Relaxed structures from a DFT study of an extra C atom in amorphous TaN

They can include metastable forms, forms that only their symmetry keeps from distorting, and reference structures, such as a clean host or a free molecule. Many lattices were held, and may come from another functional. Learned potentials proposed many of the starting structures, and made any amorphous part.

A cell of the glass with one added C atom (1 C, 56 N and 56 Ta atoms), relaxed in r2SCAN:
113
Lattice="10.8388 -0.2124 0.128 -0.2173 11.0257 0.0145 0.1401 0.0187 11.3057" pbc="T T T"
N 4.308 10.679 0.249
Ta 9.42 3.454 0.36
N 6.916 7.529 0.435
N 7.961 1.922 0.644
N 1.562 9.268 0.623
Ta 5.799 9.305 0.832
Ta 0.126 10.978 0.795
Ta 0.37 5.727 1.03
N 9.966 7.302 1.059
N 5.457 2.126 1.306
N 5.124 4.989 1.264
Ta 1.207 2.786 1.415
N 2.193 0.789 1.503
Ta 6.864 3.735 1.451
Ta 3.956 3.459 1.669
Ta 3.434 6.475 1.717
Ta 8.233 0.164 1.85
N 2.217 4.804 1.852
Ta 3.137 9.946 1.968
N 10.434 3.725 2.179
Ta 6.27 6.455 2.257
Ta 8.458 8.221 2.301
N 10.205 0.782 2.393
Ta 0.603 8.331 2.353
N 2.659 8.043 2.723
N 0.167 6.337 3.05
Ta 5.745 1.219 3.236
Ta 9.097 5.021 3.155
N 7.066 4.746 3.321
N 4.006 2.485 3.446
N 7.797 1.666 3.468
N 1.207 2.623 3.507
N 4.534 6.214 3.474
Ta 5.881 9.405 3.472
Ta 2.526 1.063 3.628
Ta 9.857 2.361 3.715
C 7.929 10.016 3.724
Ta 1.216 4.732 3.83
Ta 10.066 10.361 3.836
N 4.053 10.45 3.805
N 6.92 7.583 3.854
N 1.333 10.237 3.905
N 9.932 8.323 3.961
Ta 2.54 8.669 4.697
Ta 7.162 3.141 4.777
N 8.946 6.162 5.003
Ta 0.056 7.047 5.044
N 2.056 6.529 5.065
Ta 3.941 5.799 5.238
Ta 8.204 8.404 5.171
N 10.238 0.853 5.31
Ta 6.993 5.818 5.278
Ta 7.824 0.407 5.383
Ta 4.263 2.723 5.447
N 2.655 4.09 5.401
N 5.512 4.33 5.448
N 5.965 1.418 5.56
Ta 1.05 2.607 5.629
N 2.961 1.089 5.763
Ta 4.526 10.674 5.851
N 4.08 8.562 5.977
Ta 1.062 10.823 6.054
Ta 9.512 4.328 6.173
N 1.166 8.67 6.195
N 8.18 2.405 6.404
N 6.633 9.786 6.37
N 5.408 6.487 6.465
Ta 1.526 5.206 6.824
N 8.959 8.216 7.057
N 10.568 6.029 7.179
N 7.719 5.053 7.294
Ta 5.647 8.261 7.34
Ta 9.768 1.415 7.395
N 1.202 1.685 7.587
N 4.335 3.028 7.554
Ta 5.648 4.73 7.636
N 10.287 10.333 7.575
Ta 6.166 1.859 7.744
Ta 2.779 9.07 7.708
Ta -0.053 8.325 7.788
Ta 8.224 9.923 7.816
Ta 3.34 1.061 7.909
N 10.003 3.462 8.135
Ta 8.094 6.783 8.267
N 1.864 4.492 8.785
N 4.218 8.037 8.841
Ta 8.138 3.751 9.024
N 6.995 8.559 9.018
Ta 0.766 10.941 9.002
N 7.542 1.732 9.26
Ta 10.727 5.291 9.289
Ta 2.818 6.393 9.299
N 2.83 10.495 9.289
Ta 0.635 2.736 9.35
Ta 3.604 3.544 9.44
N 4.665 5.299 9.351
N 4.799 1.619 9.558
N 9.622 7.322 9.645
Ta 5.642 7.07 10.017
Ta 9.161 0.797 10.395
Ta 8.392 8.956 10.515
N 10.246 10.022 10.53
N 1.25 6.296 10.576
Ta 0.496 8.222 10.613
Ta 3.487 8.997 10.633
Ta 3.202 0.914 10.879
N 7.679 4.291 10.93
Ta 6.318 1.177 10.963
N 3.737 6.971 11.111
Ta 8.591 6.111 11.194
N 7.307 10.598 11.188
N 10.894 1.788 11.339
N 3.054 2.946 11.303

A cell of the glass with one added C atom (1 C, 56 N and 56 Ta atoms), relaxed in r2SCAN:
113
Lattice="11.1741 0.145 -0.0161 0.1468 11.2452 0.08 -0.0188 0.0754 10.7747" pbc="T T T"
N 2.319 1.978 0.138
N 9.994 3.934 0.133
N 7.513 1.463 0.156
Ta 3.819 3.587 0.323
Ta 10.334 6.119 0.348
Ta 10.35 9.181 0.273
Ta 1.811 7.988 0.418
Ta 7.648 7.981 0.459
Ta 6.896 4.89 0.591
N 2.981 9.944 0.631
Ta 3.63 0.553 0.913
Ta 5.212 9.499 0.963
Ta 8.034 10.796 1.109
N 9.555 7.667 1.42
N 10.623 1.77 1.624
Ta 6.311 2.133 1.611
N 3.817 5.321 1.587
Ta 1.664 5.111 1.693
N 3.823 7.999 1.681
N 7.846 3.635 1.865
N 5.367 0.154 1.973
N 0.592 9.026 2.003
N 6.828 6.35 2.099
N 7.34 9.192 2.225
Ta 1.636 2.149 2.259
Ta 9.962 3.737 2.279
N 10.816 5.573 2.477
N 2.302 0.306 2.589
N 7.939 0.884 2.712
Ta 2.559 9.481 2.697
Ta 4.137 3.739 2.956
Ta 9.619 9.136 2.992
Ta 0.512 7.212 3.095
Ta 9.834 0.715 3.184
Ta 3.796 6.613 3.246
Ta 6.966 4.68 3.494
Ta 6.918 7.714 3.551
Ta 4.204 0.617 3.723
N 5.862 2.645 3.704
N 0.505 2.935 3.663
N 2.472 4.977 3.753
N 2.232 7.775 4.068
N 5.072 5.15 4.17
N 8.814 4.087 4.279
Ta 9.45 6.112 4.39
N 5.09 7.913 4.382
N 10.726 10.213 4.446
Ta 7.23 1.322 4.551
N 8.611 8.395 4.648
N 3.41 10.269 4.693
Ta 2.34 3.092 5.034
N 6.096 11.19 5.023
N 9.309 1.407 5.121
N 7.371 6.261 5.05
Ta 10.435 3.259 5.181
N 11.233 6.822 5.183
N 3.981 1.736 5.499
Ta 2.117 6.093 5.56
Ta 5.202 3.515 5.652
Ta 1.961 9.077 5.731
N 1.197 1.419 5.752
Ta 10.889 0.204 5.926
Ta 4.863 6.366 5.891
Ta 10.281 8.544 5.906
Ta 5.102 9.513 5.913
N 7.097 2.608 6.187
N 0.851 4.014 6.217
N 3.455 4.538 6.208
Ta 7.801 4.721 6.367
Ta 2.897 0.258 6.534
Ta 7.526 8.114 6.484
Ta 10.795 5.643 6.923
Ta 5.742 0.866 7.024
C 5.882 4.975 7.095
N 0.448 9.536 7.096
N 9.589 3.86 7.238
N 3.286 9.517 7.212
N 6.792 9.996 7.198
Ta 8.68 1.924 7.294
N 5.464 7.797 7.339
N 9.575 11.225 7.485
Ta 0.925 2.359 7.609
N 1.508 6.431 7.58
N 4.962 2.632 7.922
Ta 3.281 7.536 7.895
Ta 4.075 4.484 8.291
N 1.787 0.495 8.396
N 7.228 1.037 8.439
N 4.566 11.242 8.432
Ta 0.352 7.985 8.543
Ta 6.34 6.274 8.649
Ta 8.945 7.423 8.614
Ta 8.262 10.232 8.732
N 2.046 3.664 8.771
Ta 11.151 11.207 8.836
Ta 5.624 9.263 8.897
N 10.649 6.05 9.021
Ta 3.406 1.698 9.053
Ta 8.951 4.425 9.138
N 10.812 1.994 9.193
Ta 3.004 10.135 9.411
Ta 6.569 2.696 9.514
Ta 1.637 5.645 9.546
N 0.919 9.528 9.89
N 5.364 4.791 9.996
N 8.111 6.152 10.181
N 5.741 7.701 10.3
N 9.564 11.053 10.313
Ta 0.785 3.253 10.421
N 6.856 10.011 10.399
N 4.897 1.966 10.631
Ta 9.447 1.893 10.694
Ta 4.129 6.609 10.755

A cell of the glass with one added C atom (1 C, 56 N and 56 Ta atoms), relaxed in r2SCAN:
113
Lattice="10.9836 0.1176 -0.1858 0.1194 11.182 0.0872 -0.1883 0.0863 11.0105" pbc="T T T"
Ta 9.305 3.415 0.012
Ta 7.071 5.618 0.239
N 1.514 9.738 0.198
Ta 4.544 11.013 0.229
N 8.435 10.073 0.37
N 10.163 1.502 0.637
N 2.235 5.827 0.574
Ta 1.214 0.576 0.674
Ta 4.256 5.072 0.8
N 9.591 6.27 0.796
N 5.666 1.318 0.936
Ta 1.275 4.022 1.2
Ta 5.326 7.831 1.284
Ta 8.612 8.086 1.3
Ta 3.527 2.071 1.36
N 8.106 4.129 1.434
N 10.589 8.806 1.491
Ta 6.327 3.122 1.603
Ta 0.577 6.856 1.561
N 5.738 9.775 1.557
Ta 9.915 10.726 1.703
N 3.069 11.144 1.895
Ta 7.21 11.087 2.037
N 7.046 6.906 2.067
N 1.503 2.198 2.167
Ta 1.606 9.347 2.26
N 4.439 3.749 2.405
N 4.292 6.52 2.388
Ta 9.429 5.216 2.614
Ta 10.479 2.149 2.704
N 0.58 5.097 2.767
N 8.87 0.829 2.934
N 8.31 9.452 3.067
Ta 5.924 5.477 3.223
Ta 4.598 10.409 3.205
N 1.414 7.675 3.455
N 5.985 0.628 3.597
Ta 2.109 0.834 3.716
N 6.611 3.583 3.689
N 9.345 3.435 3.88
Ta 4.745 2.446 3.99
Ta 3.586 7.669 3.953
N 2.654 9.746 4.058
Ta 7.667 1.911 4.191
Ta 8.351 7.715 4.272
N 0.184 1.163 4.65
N 2.686 2.52 4.608
Ta 0.988 5.99 4.557
N 9.588 6.075 4.598
Ta 9.683 10.74 4.631
N 5.213 9.03 4.651
N 3.006 5.78 4.964
N 6.729 6.424 4.965
Ta 8.008 4.635 5.088
N 9.789 8.732 5.245
Ta 0.968 8.863 5.318
Ta 6.522 10.652 5.458
N 0.482 4.319 5.575
Ta 10.253 2.776 5.749
N 4.614 3.222 5.889
Ta 4.897 5.371 5.892
Ta 3.576 9.958 5.892
Ta 2.387 3.937 6.022
C 7.973 2.7 6.121
Ta 6.005 7.976 6.3
Ta 0.804 0.167 6.426
Ta 3.309 1.51 6.395
N 0.875 7.03 6.383
N 5.014 0.212 6.61
Ta 10.233 5.599 6.672
Ta 2.989 7.09 6.833
Ta 8.526 0.63 6.873
Ta 6.039 2.105 6.885
N 1.383 2.319 7.058
N 8.245 5.31 7.059
Ta 8.878 8.983 7.101
N 4.3 8.637 7.399
N 3.374 4.974 7.479
N 0.557 9.566 7.519
N 2.739 11.086 7.634
N 5.726 6.289 7.727
N 9.812 1.952 7.751
N 9.658 7.235 8.048
Ta 8.294 3.507 8.095
N 4.508 2.373 8.423
Ta 0.685 7.748 8.399
N 0.58 5.314 8.5
Ta 7.601 6.692 8.492
Ta 4.64 10.461 8.542
Ta 0.241 3.206 8.656
N 8.955 10.442 8.682
Ta 5.094 4.576 8.801
N 2.695 7.116 8.911
Ta 1.657 10.354 9.239
Ta 4.787 7.596 9.292
Ta 2.811 2.02 9.53
Ta 2.488 5.022 9.459
Ta 9.804 0.971 9.649
Ta 7.299 9.509 9.634
N 0.836 1.248 9.663
N 8.22 5.013 9.723
Ta 6.076 1.967 9.833
Ta 10.097 5.971 9.795
N 6.065 11.076 9.818
N 8.03 2.192 9.904
N 3.604 9.428 9.951
Ta 10.282 9.437 10.326
N 0.296 7.472 10.478
N 6.681 7.739 10.521
N -0.034 4.024 10.61
N 5.701 3.973 10.68
Ta 2.348 8.035 10.785
N 2.846 3.57 10.94

A cell of the glass after its guest was taken out (56 N and 56 Ta atoms), relaxed in r2SCAN:
112
Lattice="10.9836 0.1176 -0.1858 0.1194 11.182 0.0872 -0.1883 0.0863 11.0105" pbc="T T T"
Ta 9.28 3.426 -0.018
N 1.513 9.733 0.196
Ta 4.548 11.016 0.233
Ta 7.089 5.617 0.261
N 8.445 10.069 0.373
N 10.147 1.504 0.612
N 2.233 5.827 0.575
Ta 1.196 0.569 0.657
Ta 4.26 5.081 0.802
N 9.558 6.255 0.802
N 5.662 1.326 0.94
Ta 1.263 4.025 1.175
Ta 5.33 7.84 1.288
Ta 8.606 8.096 1.306
Ta 3.514 2.08 1.356
N 8.113 4.099 1.453
N 10.586 8.806 1.482
Ta 6.337 3.113 1.64
Ta 0.564 6.849 1.551
N 5.743 9.781 1.573
Ta 9.909 10.731 1.694
N 3.06 11.15 1.889
N 1.493 2.2 2.148
N 7.055 6.917 2.093
Ta 7.196 11.114 2.092
Ta 1.606 9.334 2.257
N 4.444 3.748 2.408
N 4.31 6.524 2.415
Ta 9.431 5.187 2.635
Ta 10.466 2.159 2.679
N 0.571 5.089 2.764
N 8.88 0.828 2.925
N 8.326 9.448 3.072
Ta 5.945 5.477 3.221
Ta 4.584 10.418 3.213
N 1.415 7.663 3.445
N 5.95 0.643 3.616
Ta 2.094 0.837 3.702
N 6.601 3.578 3.747
N 9.31 3.398 3.922
Ta 4.731 2.437 3.995
Ta 3.586 7.676 3.965
N 2.646 9.738 4.061
Ta 7.695 1.883 4.187
Ta 8.347 7.691 4.275
N 0.186 1.134 4.622
N 2.666 2.513 4.603
Ta 1.01 5.976 4.556
N 9.585 6.066 4.61
Ta 9.686 10.735 4.627
N 5.208 9.027 4.66
N 3.029 5.769 4.982
N 6.707 6.434 4.971
Ta 7.976 4.621 5.109
N 9.78 8.725 5.257
Ta 0.956 8.837 5.319
Ta 6.517 10.672 5.464
N 0.478 4.309 5.551
Ta 10.322 2.735 5.725
N 4.561 3.231 5.872
Ta 4.95 5.317 5.942
Ta 3.573 9.96 5.892
Ta 2.383 3.928 6.049
Ta 6.021 7.981 6.323
Ta 0.815 0.136 6.42
Ta 3.31 1.503 6.386
N 0.882 7.007 6.385
N 5.032 0.238 6.612
Ta 10.24 5.576 6.682
Ta 3.004 7.079 6.828
Ta 8.504 0.648 6.864
Ta 6.011 2.212 6.903
N 1.361 2.279 7.024
N 8.231 5.36 7.029
Ta 8.866 8.994 7.112
N 4.308 8.644 7.397
N 3.409 4.974 7.488
N 0.575 9.546 7.525
N 2.754 11.076 7.633
N 9.735 2.034 7.679
N 5.731 6.315 7.748
Ta 8.237 3.541 8.007
N 9.665 7.223 8.038
N 4.52 2.365 8.42
Ta 0.693 7.729 8.402
N 0.602 5.324 8.511
Ta 7.619 6.691 8.5
Ta 4.656 10.468 8.542
Ta 0.241 3.21 8.628
N 8.959 10.474 8.667
Ta 5.152 4.592 8.817
N 2.714 7.118 8.911
Ta 1.67 10.354 9.238
Ta 4.795 7.607 9.301
Ta 2.506 5.019 9.442
Ta 2.821 2.022 9.523
Ta 9.801 0.995 9.61
N 0.836 1.253 9.631
Ta 7.302 9.514 9.642
N 8.207 4.988 9.702
Ta 10.093 5.964 9.792
N 6.075 11.089 9.829
Ta 6.101 1.987 9.863
N 8.036 2.184 9.859
N 3.614 9.428 9.956
Ta 10.287 9.443 10.314
N 0.294 7.469 10.478
N -0.049 4.012 10.587
N 6.682 7.753 10.551
N 5.709 3.979 10.722
Ta 2.349 8.029 10.785
N 2.846 3.579 10.932

A cell of the glass after its guest was taken out (56 N and 56 Ta atoms), relaxed in r2SCAN:
112
Lattice="10.9836 0.1176 -0.1858 0.1194 11.182 0.0872 -0.1883 0.0863 11.0105" pbc="T T T"
Ta 9.238 3.422 -0.024
Ta 7.06 5.609 0.245
N 1.496 9.721 0.198
Ta 4.526 11.023 0.213
N 8.417 10.045 0.374
N 10.13 1.506 0.609
N 2.215 5.813 0.559
Ta 1.183 0.569 0.665
Ta 4.236 5.071 0.797
N 9.542 6.235 0.798
N 5.651 1.327 0.922
Ta 1.259 4.026 1.144
Ta 5.319 7.829 1.281
Ta 8.583 8.068 1.302
Ta 3.513 2.079 1.382
N 8.072 4.104 1.449
Ta 0.538 6.842 1.545
N 10.55 8.8 1.479
Ta 6.288 3.118 1.632
N 5.711 9.777 1.553
Ta 9.894 10.741 1.675
N 3.029 11.146 1.891
N 7.026 6.894 2.082
Ta 7.185 11.086 2.075
N 1.482 2.213 2.157
Ta 1.565 9.333 2.256
N 4.392 3.755 2.423
N 4.269 6.516 2.398
Ta 9.428 5.159 2.638
Ta 10.442 2.182 2.67
N 0.548 5.085 2.753
N 8.867 0.841 2.901
N 8.265 9.47 3.111
Ta 5.908 5.454 3.22
Ta 4.566 10.419 3.172
N 1.385 7.659 3.437
N 5.942 0.61 3.612
Ta 2.084 0.853 3.714
N 6.577 3.554 3.747
N 9.264 3.403 3.933
Ta 3.545 7.677 3.911
Ta 4.726 2.398 4.046
N 2.605 9.753 4.049
Ta 7.663 1.87 4.166
Ta 8.336 7.697 4.279
N 0.169 1.149 4.612
Ta 1.046 5.97 4.556
N 9.541 6.047 4.597
Ta 9.684 10.743 4.603
N 2.735 2.542 4.665
N 5.152 9.082 4.669
N 6.693 6.494 4.934
N 3.024 5.776 4.981
Ta 7.912 4.629 5.169
N 9.785 8.732 5.239
Ta 0.94 8.83 5.325
Ta 6.583 10.61 5.427
N 0.467 4.305 5.561
Ta 10.276 2.734 5.736
Ta 4.939 5.418 5.885
Ta 3.528 9.966 5.88
Ta 2.351 3.895 6.076
Ta 5.996 7.99 6.315
Ta 0.772 0.134 6.425
Ta 3.29 1.448 6.385
N 0.863 6.991 6.371
N 5.128 11.276 6.647
N 6.304 3.988 6.699
Ta 10.253 5.578 6.681
Ta 3.001 7.099 6.811
Ta 8.487 0.647 6.869
Ta 5.962 2.027 6.862
N 1.273 2.247 6.99
N 8.275 5.47 7.006
Ta 8.943 9.01 7.112
N 4.269 8.655 7.38
N 3.526 4.906 7.45
N 0.507 9.54 7.525
N 9.674 2.076 7.703
N 2.711 11.068 7.661
N 5.753 6.402 7.772
Ta 8.157 3.578 7.968
N 9.7 7.237 8.058
N 4.47 2.259 8.352
Ta 0.705 7.717 8.395
N 0.642 5.316 8.532
Ta 7.653 6.715 8.498
Ta 4.61 10.47 8.53
Ta 0.228 3.21 8.614
Ta 5.311 4.564 8.695
N 8.95 10.474 8.691
N 2.727 7.076 8.903
Ta 4.779 7.585 9.307
Ta 1.641 10.335 9.25
Ta 2.566 4.98 9.362
Ta 2.808 1.95 9.524
Ta 9.781 0.993 9.611
N 0.811 1.241 9.633
Ta 7.283 9.524 9.635
N 8.185 4.986 9.692
N 8.007 2.167 9.836
Ta 10.098 5.935 9.784
N 6.043 11.083 9.804
Ta 6.078 1.989 9.864
N 3.599 9.4 9.955
Ta 10.262 9.425 10.312
N 0.28 7.456 10.475
N 6.664 7.755 10.548
N -0.086 3.968 10.587
N 5.677 3.984 10.701
Ta 2.332 8.001 10.787
N 2.861 3.558 10.889
